Relaxed surfaces of CoGa5B6O18 (P-1)

Miller indices refer to the conventional cell with roughly a = 5.4 Å, b = 7.0 Å, c = 7.9 Å, alpha = 68.1°, beta = 104.1°, gamma = 77.3°. A slab's termination, or an adsorbate's site, needn't be the most stable one. Unless it was free, the lattice is the bulk crystal's, which may come from another functional.

A (122) slab with H2O added as an adsorbate (18 B, 3 Co, 15 Ga, 2 H and 55 O atoms), relaxed in r2SCAN with the first 30 atoms held:
93
Lattice="8.3953 0 0 -0.9902 11.4775 0 0 0 20.9577" pbc="T T F"
O 2.253 3.05 5.829
O 0.077 6.257 5.807
O 4.689 6.849 5.807
O 2.623 10.074 5.8
O 7.159 10.684 5.779
O 6.006 2.475 5.866
O 1.677 0.486 6.437
O 5.669 0.183 6.451
B 6.414 1.369 6.513
B 3.403 3.134 6.526
O -0.296 3.982 6.513
O 4.189 4.288 6.517
B 0.452 5.176 6.506
B 5.827 6.967 6.517
O 2.198 7.811 6.465
O 6.591 8.145 6.474
B 2.951 8.986 6.518
B -0.089 10.793 6.466
Ga 3.652 0.238 6.682
Ga 0.789 2.289 6.706
Co 6.129 4.114 6.68
Ga 3.243 6.12 6.71
Ga 0.184 7.899 6.683
Ga 5.707 9.94 6.684
O 7.562 1.382 7.331
O 1.611 5.209 7.325
O 0.354 9.747 7.31
O 3.794 2.075 7.375
O 6.261 5.951 7.385
O 4.073 9.037 7.386
O 6.034 3.424 8.405
O 1.358 2.649 8.511
O 3.774 6.536 8.511
O 0.097 7.253 8.501
O 6.274 10.344 8.477
O 2.554 11.062 8.476
O 0.981 0.428 9.24
Ga 7.41 0.663 9.239
O 5.432 0.821 9.229
Ga 4.439 2.558 9.23
B 7.162 3.525 9.205
O 3.451 4.296 9.24
O 7.89 4.683 9.244
B 4.186 5.453 9.239
Ga 6.881 6.385 9.193
B 1.251 7.327 9.235
O 5.877 8.118 9.241
Co 3.949 8.299 9.218
O 2.014 8.463 9.209
B 6.631 9.262 9.227
Ga 0.997 10.19 9.228
B 3.704 11.14 9.212
B 1.721 1.575 9.282
Ga 1.476 4.438 9.275
O 4.114 10.057 9.947
O 2.869 1.663 10.033
O 7.517 2.456 9.981
O 5.321 5.528 9.996
O 1.587 6.255 10.027
O -0.602 9.329 9.961
O 5.084 3.044 11.086
O 1.306 3.712 11.076
O 7.494 6.883 11.141
O 3.833 7.561 11.055
O 1.635 10.597 11.072
O 6.306 11.372 11.153
Ga 4.655 10.485 11.744
Co 2.799 0.988 11.751
Ga 5.09 4.857 11.785
Ga 2.233 6.671 11.755
Ga -0.701 8.726 11.766
O 4.738 0.811 11.917
B 5.497 1.988 11.933
Ga -0.244 2.844 11.872
B 4.938 7.61 11.939
B 2.081 9.597 11.94
O 0.82 1.111 11.955
O 7.101 4.672 12.035
B 7.79 5.839 11.978
O 1.319 8.401 12.003
O 5.696 8.779 12.007
B -0.926 11.412 11.964
B 2.23 3.717 12.213
O 3.069 4.968 12.193
O 2.986 2.584 12.55
O 6.631 2.087 12.652
O 5.228 6.513 12.663
O 3.215 9.725 12.652
O -0.56 10.326 12.677
O 0.548 6.029 12.767
H 0.728 5.177 13.287
O 1.068 3.715 13.358
H 1.371 3.189 14.105

A (122) slab with H2O added as an adsorbate (18 B, 3 Co, 15 Ga, 2 H and 55 O atoms), relaxed in r2SCAN with the first 30 atoms held:
93
Lattice="8.3953 0 0 -0.9902 11.4775 0 0 0 20.9577" pbc="T T F"
O 2.253 3.05 5.829
O 0.077 6.257 5.807
O 4.689 6.849 5.807
O 2.623 10.074 5.8
O 7.159 10.684 5.779
O 6.006 2.475 5.866
O 1.677 0.486 6.437
O 5.669 0.183 6.451
B 6.414 1.369 6.513
B 3.403 3.134 6.526
O -0.296 3.982 6.513
O 4.189 4.288 6.517
B 0.452 5.176 6.506
B 5.827 6.967 6.517
O 2.198 7.811 6.465
O 6.591 8.145 6.474
B 2.951 8.986 6.518
B -0.089 10.793 6.466
Ga 3.652 0.238 6.682
Ga 0.789 2.289 6.706
Co 6.129 4.114 6.68
Ga 3.243 6.12 6.71
Ga 0.184 7.899 6.683
Ga 5.707 9.94 6.684
O 7.562 1.382 7.331
O 1.611 5.209 7.325
O 0.354 9.747 7.31
O 3.794 2.075 7.375
O 6.261 5.951 7.385
O 4.073 9.037 7.386
O 6.032 3.418 8.392
O 1.357 2.664 8.526
O 3.777 6.527 8.511
O 0.117 7.245 8.51
O 6.263 10.336 8.474
O 2.539 11.071 8.48
O 0.972 0.432 9.232
Ga 7.4 0.639 9.22
O 5.419 0.816 9.232
Ga 4.432 2.548 9.223
B 7.166 3.524 9.167
O 3.449 4.284 9.234
O 7.904 4.669 9.226
B 4.187 5.446 9.241
Ga 6.904 6.394 9.217
O 5.874 8.112 9.244
Co 3.943 8.289 9.227
O 2.015 8.469 9.22
B 6.624 9.255 9.228
Ga 0.986 10.178 9.219
B 3.687 11.136 9.217
B 1.706 1.581 9.291
Ga 1.478 4.489 9.261
B 1.268 7.317 9.27
O 7.512 2.445 9.941
O 5.343 5.502 9.968
O -0.613 9.331 9.958
O 4.091 10.053 9.953
O 2.839 1.682 10.071
O 1.622 6.256 10.055
O 3.841 7.543 11.03
O 5.071 2.997 11.078
O 7.498 6.832 11.139
O 1.619 10.64 11.064
O 6.267 11.372 11.133
O 1.311 3.711 11.153
Ga 4.629 10.463 11.74
Co 2.734 0.982 11.781
Ga 8.078 2.812 11.752
Ga 5.208 4.839 11.752
Ga -0.702 8.684 11.762
O 0.77 1.118 11.947
B 5.47 1.948 11.933
B 4.957 7.591 11.869
B 2.013 9.618 11.923
O 4.684 0.789 11.952
B 2.464 3.712 11.965
O 7.158 4.601 11.995
O 3.218 4.886 12.034
B -0.466 5.779 11.981
Ga 2.179 6.645 11.954
O 1.245 8.458 11.966
O 5.681 8.778 11.995
B -0.972 11.404 11.954
O 6.615 2.042 12.634
O 2.866 2.602 12.613
O 5.274 6.508 12.63
O 0.651 5.879 12.696
O 3.154 9.717 12.664
O -0.602 10.325 12.657
H 3.06 8.209 13.611
O 2.933 7.231 13.723
H 3.835 6.854 13.774

A (122) slab with H2O added as an adsorbate (18 B, 3 Co, 15 Ga, 2 H and 55 O atoms), relaxed in r2SCAN with the first 30 atoms held:
93
Lattice="8.3953 0 0 -0.9902 11.4775 0 0 0 20.9577" pbc="T T F"
O 2.253 3.05 5.829
O 0.077 6.257 5.807
O 4.689 6.849 5.807
O 2.623 10.074 5.8
O 7.159 10.684 5.779
O 6.006 2.475 5.866
O 1.677 0.486 6.437
O 5.669 0.183 6.451
B 6.414 1.369 6.513
B 3.403 3.134 6.526
O -0.296 3.982 6.513
O 4.189 4.288 6.517
B 0.452 5.176 6.506
B 5.827 6.967 6.517
O 2.198 7.811 6.465
O 6.591 8.145 6.474
B 2.951 8.986 6.518
B -0.089 10.793 6.466
Ga 3.652 0.238 6.682
Ga 0.789 2.289 6.706
Co 6.129 4.114 6.68
Ga 3.243 6.12 6.71
Ga 0.184 7.899 6.683
Ga 5.707 9.94 6.684
O 7.562 1.382 7.331
O 1.611 5.209 7.325
O 0.354 9.747 7.31
O 3.794 2.075 7.375
O 6.261 5.951 7.385
O 4.073 9.037 7.386
O 6.033 3.425 8.388
O 1.363 2.657 8.517
O 3.799 6.519 8.529
O 0.082 7.258 8.498
O 6.269 10.33 8.476
O 2.536 11.075 8.482
O 0.973 0.433 9.236
Ga 7.398 0.637 9.214
O 5.423 0.815 9.224
Ga 4.44 2.562 9.225
B 7.163 3.532 9.166
O 3.454 4.285 9.233
Ga 1.483 4.477 9.22
O 7.901 4.676 9.226
Ga 6.873 6.381 9.248
B 1.244 7.332 9.222
Co 3.94 8.289 9.23
O 2.004 8.473 9.205
B 6.627 9.251 9.237
Ga 0.985 10.187 9.23
B 3.689 11.138 9.213
B 1.71 1.579 9.292
B 4.205 5.442 9.287
O 5.871 8.111 9.259
O 7.521 2.447 9.93
O 4.093 10.056 9.946
O 5.337 5.5 10.047
O 1.608 6.256 9.982
O -0.608 9.33 9.968
O 2.839 1.69 10.074
O 5.098 2.996 11.038
O 1.308 3.723 11.109
O 3.804 7.575 11.073
O 1.619 10.655 11.084
O 6.276 11.385 11.132
O 7.537 6.84 11.169
Ga 8.093 2.827 11.728
Ga 4.646 10.455 11.741
Co 2.746 0.997 11.783
Ga 2.181 6.664 11.766
Ga -0.694 8.689 11.779
O 4.684 0.812 11.944
B 5.487 1.947 11.868
B 2.442 3.772 11.924
B 4.93 7.624 11.937
O 0.779 1.132 11.951
O 7.236 4.616 12.036
Ga 5.219 4.843 11.952
O 3.173 4.951 11.976
B -0.401 5.794 12.006
O 1.292 8.46 11.988
O 5.689 8.8 11.981
B 2.056 9.635 11.952
B -0.963 11.415 11.951
O 6.625 2.042 12.612
O 2.852 2.671 12.61
O 0.744 5.918 12.695
O 5.25 6.562 12.675
O 3.192 9.756 12.664
O -0.589 10.337 12.656
H 4.165 3.374 13.593
O 4.987 3.91 13.725
H 5.719 3.272 13.82

A (122) slab with H2O added as an adsorbate (18 B, 3 Co, 15 Ga, 2 H and 55 O atoms), relaxed in r2SCAN with the first 30 atoms held:
93
Lattice="8.3953 0 0 -0.9902 11.4775 0 0 0 20.9577" pbc="T T F"
O 2.253 3.05 5.829
O 0.077 6.257 5.807
O 4.689 6.849 5.807
O 2.623 10.074 5.8
O 7.159 10.684 5.779
O 6.006 2.475 5.866
O 1.677 0.486 6.437
O 5.669 0.183 6.451
B 6.414 1.369 6.513
B 3.403 3.134 6.526
O -0.296 3.982 6.513
O 4.189 4.288 6.517
B 0.452 5.176 6.506
B 5.827 6.967 6.517
O 2.198 7.811 6.465
O 6.591 8.145 6.474
B 2.951 8.986 6.518
B -0.089 10.793 6.466
Ga 3.652 0.238 6.682
Ga 0.789 2.289 6.706
Co 6.129 4.114 6.68
Ga 3.243 6.12 6.71
Ga 0.184 7.899 6.683
Ga 5.707 9.94 6.684
O 7.562 1.382 7.331
O 1.611 5.209 7.325
O 0.354 9.747 7.31
O 3.794 2.075 7.375
O 6.261 5.951 7.385
O 4.073 9.037 7.386
O 6.023 3.419 8.395
O 1.358 2.656 8.522
O 3.786 6.528 8.514
O 0.094 7.261 8.498
O 6.272 10.334 8.477
O 2.546 11.069 8.48
O 0.984 0.435 9.239
Ga 7.41 0.647 9.213
O 5.427 0.816 9.236
B 7.156 3.527 9.169
O 3.454 4.287 9.231
Ga 1.476 4.458 9.233
O 7.896 4.673 9.225
B 4.195 5.444 9.244
Ga 6.895 6.391 9.22
B 1.256 7.327 9.225
Co 3.943 8.29 9.23
O 2.011 8.47 9.21
B 6.628 9.257 9.239
Ga 0.989 10.196 9.232
B 3.693 11.139 9.22
B 1.734 1.584 9.303
Ga 4.417 2.541 9.25
O 5.875 8.114 9.258
O 7.512 2.45 9.942
O 5.344 5.512 9.984
O 1.613 6.247 9.983
O -0.609 9.333 9.975
O 4.099 10.052 9.952
O 2.854 1.684 10.082
O 5.088 3.019 11.106
O 1.309 3.728 11.131
O 3.812 7.553 11.081
O 1.631 10.607 11.077
O 6.276 11.362 11.127
O 7.53 6.837 11.155
Ga 4.643 10.471 11.742
Ga 8.088 2.831 11.751
Ga 5.219 4.86 11.782
Ga 2.182 6.616 11.772
Ga -0.7 8.68 11.771
Co 2.733 0.965 11.87
O 0.756 1.129 11.931
B 2.462 3.733 11.95
B 4.936 7.597 11.946
B 2.067 9.581 11.912
B -0.978 11.426 11.944
O 4.718 0.794 11.972
B 5.487 1.96 11.954
O 7.195 4.624 12.029
O 3.209 4.928 11.999
B -0.424 5.792 12.001
O 1.29 8.422 11.993
O 5.692 8.776 12.007
O 6.643 2.053 12.643
O 2.875 2.657 12.62
O 0.723 5.9 12.69
O 5.263 6.509 12.663
O 3.195 9.713 12.662
O -0.595 10.346 12.676
O 2.584 0.227 13.637
H 0.774 11.153 13.583
H 2.333 11.067 13.708

A (122) slab with NH3 added as an adsorbate (18 B, 3 Co, 15 Ga, 3 H, 1 N and 54 O atoms), relaxed in r2SCAN with the first 30 atoms held:
94
Lattice="8.3953 0 0 -0.9902 11.4775 0 0 0 20.9577" pbc="T T F"
O 2.253 3.05 5.829
O 0.077 6.257 5.807
O 4.689 6.849 5.807
O 2.623 10.074 5.8
O 7.159 10.684 5.779
O 6.006 2.475 5.866
O 1.677 0.486 6.437
O 5.669 0.183 6.451
B 6.414 1.369 6.513
B 3.403 3.134 6.526
O -0.296 3.982 6.513
O 4.189 4.288 6.517
B 0.452 5.176 6.506
B 5.827 6.967 6.517
O 2.198 7.811 6.465
O 6.591 8.145 6.474
B 2.951 8.986 6.518
B -0.089 10.793 6.466
Ga 3.652 0.238 6.682
Ga 0.789 2.289 6.706
Co 6.129 4.114 6.68
Ga 3.243 6.12 6.71
Ga 0.184 7.899 6.683
Ga 5.707 9.94 6.684
O 7.562 1.382 7.331
O 1.611 5.209 7.325
O 0.354 9.747 7.31
O 3.794 2.075 7.375
O 6.261 5.951 7.385
O 4.073 9.037 7.386
O 6.033 3.418 8.39
O 1.357 2.666 8.525
O 3.774 6.529 8.512
O 0.12 7.244 8.512
O 6.263 10.336 8.472
O 2.539 11.071 8.479
O 0.971 0.433 9.231
Ga 7.399 0.638 9.218
O 5.419 0.815 9.23
Ga 4.433 2.548 9.221
B 7.167 3.524 9.165
O 3.449 4.284 9.23
O 7.905 4.669 9.224
B 4.187 5.446 9.238
Ga 6.905 6.395 9.217
O 5.873 8.112 9.246
Co 3.942 8.288 9.232
O 2.015 8.469 9.225
B 6.623 9.255 9.228
Ga 0.986 10.179 9.22
B 3.688 11.136 9.215
B 1.705 1.582 9.289
Ga 1.479 4.492 9.262
B 1.269 7.316 9.276
O 7.512 2.444 9.939
O 5.343 5.503 9.963
O -0.614 9.332 9.958
O 4.093 10.053 9.95
O 2.839 1.684 10.069
O 1.624 6.257 10.065
O 3.836 7.546 11.048
O 5.074 2.999 11.072
O 7.505 6.83 11.132
O 1.613 10.641 11.059
O 6.265 11.372 11.133
O 1.312 3.709 11.152
Ga 8.078 2.81 11.747
Ga 5.209 4.842 11.745
Ga 4.628 10.46 11.739
Co 2.736 0.977 11.776
Ga -0.704 8.687 11.759
O 4.683 0.795 11.947
O 0.768 1.118 11.948
B 5.468 1.952 11.928
B 4.954 7.588 11.891
B 2.015 9.626 11.929
B 2.468 3.702 11.957
O 7.162 4.599 11.99
O 3.226 4.87 12.022
B -0.468 5.779 11.978
Ga 2.205 6.652 11.967
O 1.239 8.469 11.981
O 5.683 8.777 12.004
B -0.976 11.406 11.956
O 6.612 2.047 12.635
O 2.862 2.595 12.616
O 5.287 6.501 12.626
O 0.643 5.888 12.707
O 3.155 9.742 12.66
O -0.609 10.328 12.664
N 2.85 7.131 13.841
H 3.029 8.138 13.86
H 3.699 6.639 14.097
H 2.092 6.902 14.475

A (122) slab with NH3 added as an adsorbate (18 B, 3 Co, 15 Ga, 3 H, 1 N and 54 O atoms), relaxed in r2SCAN with the first 30 atoms held:
94
Lattice="8.3953 0 0 -0.9902 11.4775 0 0 0 20.9577" pbc="T T F"
O 2.253 3.05 5.829
O 0.077 6.257 5.807
O 4.689 6.849 5.807
O 2.623 10.074 5.8
O 7.159 10.684 5.779
O 6.006 2.475 5.866
O 1.677 0.486 6.437
O 5.669 0.183 6.451
B 6.414 1.369 6.513
B 3.403 3.134 6.526
O -0.296 3.982 6.513
O 4.189 4.288 6.517
B 0.452 5.176 6.506
B 5.827 6.967 6.517
O 2.198 7.811 6.465
O 6.591 8.145 6.474
B 2.951 8.986 6.518
B -0.089 10.793 6.466
Ga 3.652 0.238 6.682
Ga 0.789 2.289 6.706
Co 6.129 4.114 6.68
Ga 3.243 6.12 6.71
Ga 0.184 7.899 6.683
Ga 5.707 9.94 6.684
O 7.562 1.382 7.331
O 1.611 5.209 7.325
O 0.354 9.747 7.31
O 3.794 2.075 7.375
O 6.261 5.951 7.385
O 4.073 9.037 7.386
O 6.05 3.412 8.407
O 1.355 2.653 8.516
O 3.78 6.533 8.509
O 0.096 7.258 8.494
O 6.266 10.345 8.479
O 2.542 11.07 8.48
O 0.97 0.429 9.237
Ga 7.401 0.665 9.248
O 5.424 0.818 9.23
Ga 4.446 2.555 9.217
B 7.173 3.518 9.217
O 3.455 4.289 9.218
Ga 1.468 4.458 9.239
O 7.901 4.677 9.241
B 4.192 5.447 9.234
Ga 6.895 6.391 9.21
B 1.256 7.329 9.222
O 5.872 8.117 9.249
Co 3.941 8.292 9.226
O 2.01 8.47 9.205
B 6.623 9.263 9.233
Ga 0.984 10.186 9.224
B 3.693 11.137 9.214
B 1.705 1.577 9.289
O 4.096 10.052 9.947
O 7.524 2.457 10.009
O 5.339 5.52 9.974
O 1.61 6.251 9.986
O -0.61 9.329 9.964
O 2.845 1.676 10.055
O 5.058 3.028 11.072
O 1.343 3.723 11.097
O 7.527 6.85 11.145
O 3.804 7.547 11.074
O 1.618 10.613 11.073
O 6.272 11.357 11.151
Ga 4.637 10.457 11.743
Co 2.749 0.963 11.755
Ga 5.219 4.874 11.764
Ga 2.172 6.638 11.764
Ga -0.703 8.681 11.767
O 4.663 0.8 11.908
O 0.793 1.071 11.944
B 5.438 1.965 11.917
Ga 8.133 2.822 11.949
B 2.486 3.725 11.898
B 4.92 7.599 11.946
B 2.057 9.603 11.945
O 7.152 4.655 12.028
O 3.211 4.922 12.016
B -0.456 5.803 11.987
O 1.295 8.424 11.993
O 5.676 8.77 11.998
B -0.957 11.376 11.955
O 2.878 2.62 12.573
O 6.552 2.046 12.652
O 0.699 5.902 12.691
O 5.241 6.514 12.672
O 3.189 9.734 12.663
O -0.595 10.297 12.674
N 0.384 3.241 13.839
H 0.568 4.245 13.89
H 1.233 2.733 14.063
H 8.031 2.993 14.477

A (122) slab with NH3 added as an adsorbate (18 B, 3 Co, 15 Ga, 3 H, 1 N and 54 O atoms), relaxed in r2SCAN with the first 30 atoms held:
94
Lattice="8.3953 0 0 -0.9902 11.4775 0 0 0 20.9577" pbc="T T F"
O 2.253 3.05 5.829
O 0.077 6.257 5.807
O 4.689 6.849 5.807
O 2.623 10.074 5.8
O 7.159 10.684 5.779
O 6.006 2.475 5.866
O 1.677 0.486 6.437
O 5.669 0.183 6.451
B 6.414 1.369 6.513
B 3.403 3.134 6.526
O -0.296 3.982 6.513
O 4.189 4.288 6.517
B 0.452 5.176 6.506
B 5.827 6.967 6.517
O 2.198 7.811 6.465
O 6.591 8.145 6.474
B 2.951 8.986 6.518
B -0.089 10.793 6.466
Ga 3.652 0.238 6.682
Ga 0.789 2.289 6.706
Co 6.129 4.114 6.68
Ga 3.243 6.12 6.71
Ga 0.184 7.899 6.683
Ga 5.707 9.94 6.684
O 7.562 1.382 7.331
O 1.611 5.209 7.325
O 0.354 9.747 7.31
O 3.794 2.075 7.375
O 6.261 5.951 7.385
O 4.073 9.037 7.386
O 6.022 3.418 8.396
O 1.354 2.657 8.522
O 3.787 6.528 8.513
O 0.096 7.26 8.497
O 6.273 10.333 8.476
O 2.546 11.068 8.482
O 0.985 0.438 9.245
Ga 7.411 0.646 9.213
O 5.428 0.816 9.238
Ga 4.412 2.536 9.249
B 7.155 3.527 9.168
O 3.455 4.288 9.232
Ga 1.477 4.458 9.229
O 7.897 4.672 9.225
B 4.196 5.444 9.243
Ga 6.897 6.39 9.217
B 1.256 7.329 9.225
Co 3.944 8.29 9.229
O 2.011 8.472 9.215
B 6.631 9.256 9.237
Ga 0.992 10.202 9.244
B 3.694 11.139 9.219
B 1.74 1.585 9.301
O 5.877 8.113 9.255
O 7.509 2.45 9.944
O 4.099 10.051 9.95
O 5.346 5.511 9.981
O 1.612 6.246 9.982
O -0.606 9.332 9.973
O 2.86 1.68 10.072
O 5.084 3.019 11.115
O 1.314 3.724 11.132
O 3.815 7.543 11.074
O 1.63 10.615 11.102
O 6.274 11.367 11.127
O 7.534 6.835 11.155
Ga 8.09 2.825 11.745
Ga 4.645 10.464 11.738
Ga 5.223 4.861 11.776
Ga 2.181 6.625 11.768
Ga -0.699 8.679 11.77
Co 2.737 0.963 11.899
B 4.935 7.592 11.942
B 2.071 9.584 11.931
O 4.726 0.795 11.984
O 0.751 1.124 11.956
B 5.492 1.961 11.958
B 2.459 3.742 11.956
O 7.199 4.623 12.029
O 3.208 4.932 11.999
B -0.42 5.79 11.999
O 1.292 8.422 12.002
O 5.691 8.767 11.999
B -0.981 11.416 11.954
O 6.644 2.062 12.655
O 2.859 2.672 12.652
O 0.726 5.897 12.691
O 5.262 6.505 12.665
O 3.211 9.692 12.656
O -0.617 10.33 12.677
N 2.632 0.329 13.697
H 0.801 11.233 13.791
H 2.463 11.25 13.918
H 2.58 1.16 14.277

A (122) slab (18 B, 3 Co, 15 Ga and 54 O atoms), relaxed in r2SCAN with the first 30 atoms held:
90
Lattice="8.3953 0 0 -0.9902 11.4775 0 0 0 20.9577" pbc="T T F"
O 2.253 3.05 5.829
O 0.077 6.257 5.807
O 4.689 6.849 5.807
O 2.623 10.074 5.8
O 7.159 10.684 5.779
O 6.006 2.475 5.866
O 1.677 0.486 6.437
O 5.669 0.183 6.451
B 6.414 1.369 6.513
B 3.403 3.134 6.526
O -0.296 3.982 6.513
O 4.189 4.288 6.517
B 0.452 5.176 6.506
B 5.827 6.967 6.517
O 2.198 7.811 6.465
O 6.591 8.145 6.474
B 2.951 8.986 6.518
B -0.089 10.793 6.466
Ga 3.652 0.238 6.682
Ga 0.789 2.289 6.706
Co 6.129 4.114 6.68
Ga 3.243 6.12 6.71
Ga 0.184 7.899 6.683
Ga 5.707 9.94 6.684
O 7.562 1.382 7.331
O 1.611 5.209 7.325
O 0.354 9.747 7.31
O 3.794 2.075 7.375
O 6.261 5.951 7.385
O 4.073 9.037 7.386
O 6.031 3.42 8.393
O 1.36 2.656 8.521
O 3.785 6.528 8.513
O 0.098 7.256 8.496
O 6.269 10.334 8.477
O 2.54 11.072 8.482
O 0.974 0.432 9.239
Ga 7.399 0.638 9.227
O 5.421 0.819 9.234
Ga 4.438 2.552 9.231
B 7.164 3.527 9.17
O 3.455 4.286 9.228
Ga 1.477 4.467 9.236
O 7.902 4.673 9.224
B 4.196 5.445 9.243
Ga 6.897 6.395 9.224
B 1.258 7.327 9.226
Co 3.943 8.291 9.231
O 2.012 8.47 9.209
B 6.628 9.255 9.237
Ga 0.989 10.187 9.239
B 3.69 11.137 9.22
B 1.711 1.578 9.293
O 5.873 8.112 9.254
O 7.515 2.449 9.942
O 4.1 10.054 9.949
O 5.345 5.51 9.98
O 1.616 6.248 9.986
O -0.608 9.326 9.967
O 2.844 1.684 10.07
O 5.081 3.03 11.088
O 1.313 3.722 11.131
O 3.812 7.545 11.077
O 1.625 10.631 11.078
O 6.274 11.373 11.138
O 7.532 6.835 11.153
Co 2.747 0.991 11.783
Ga 8.087 2.816 11.757
Ga 5.224 4.867 11.781
Ga 2.179 6.643 11.778
Ga -0.694 8.683 11.779
Ga 4.643 10.462 11.753
O 4.686 0.817 11.946
B 5.472 1.97 11.937
B 2.462 3.736 11.95
B 4.934 7.596 11.945
B 2.059 9.615 11.946
O 0.776 1.123 11.95
O 7.199 4.619 12.026
O 3.207 4.922 12.011
B -0.42 5.789 11.997
O 1.294 8.437 11.989
O 5.688 8.771 11.998
B -0.962 11.407 11.958
O 6.621 2.055 12.634
O 2.869 2.63 12.597
O 0.727 5.898 12.684
O 5.262 6.508 12.663
O 3.196 9.733 12.656
O -0.586 10.325 12.655
